Relaxed structures from a DFT study of gaseous SiCpH; name: (cyclopentadienyl)hydridosilicon

They can include metastable forms and fragments. An ion may have rearranged or come apart. Learned potentials proposed many of the starting structures.

The neutral form of SiCpH (5 C, 6 H and 1 Si atoms, singlet), relaxed in ωB97X-D3(BJ):
12
pbc="F F F"
Si -0.376 -1.524 0.872
C -0.961 1.172 -0.203
C 0.023 1.105 0.788
C 0.935 0.064 0.466
C 0.474 -0.528 -0.77
C -0.701 0.174 -1.148
H -1.835 1.807 -0.181
H 0.067 1.707 1.685
H 1.889 -0.127 0.936
H 1.026 -1.235 -1.372
H -1.315 -0.067 -2.006
H 0.774 -2.55 0.932

The cation of SiCpH (5 C, 6 H and 1 Si atoms, charge +1, doublet), relaxed in ωB97X-D3(BJ):
12
pbc="F F F"
Si -0.366 -1.087 0.776
C 0.341 1.056 0.83
C 1.207 0.127 0.148
C 0.497 -0.392 -0.97
C -0.843 0.081 -0.884
C -0.909 1.028 0.199
H 0.59 1.591 1.735
H 2.238 -0.082 0.398
H 0.868 -1.123 -1.675
H -1.65 -0.17 -1.559
H -1.804 1.538 0.529
H -0.169 -2.567 0.473

The anion of SiCpH (5 C, 6 H and 1 Si atoms, charge -1, doublet), relaxed in ωB97X-D3(BJ):
12
pbc="F F F"
Si -0.389 -2.223 0.487
C -0.969 1.25 -0.261
C 0.059 1.282 0.753
C 0.888 0.211 0.561
C 0.376 -0.593 -0.546
C -0.76 0.165 -1.061
H -1.797 1.947 -0.335
H 0.119 2 1.563
H 1.745 -0.062 1.163
H 1.065 -1.087 -1.227
H -1.379 -0.153 -1.891
H 1.041 -2.738 0.793
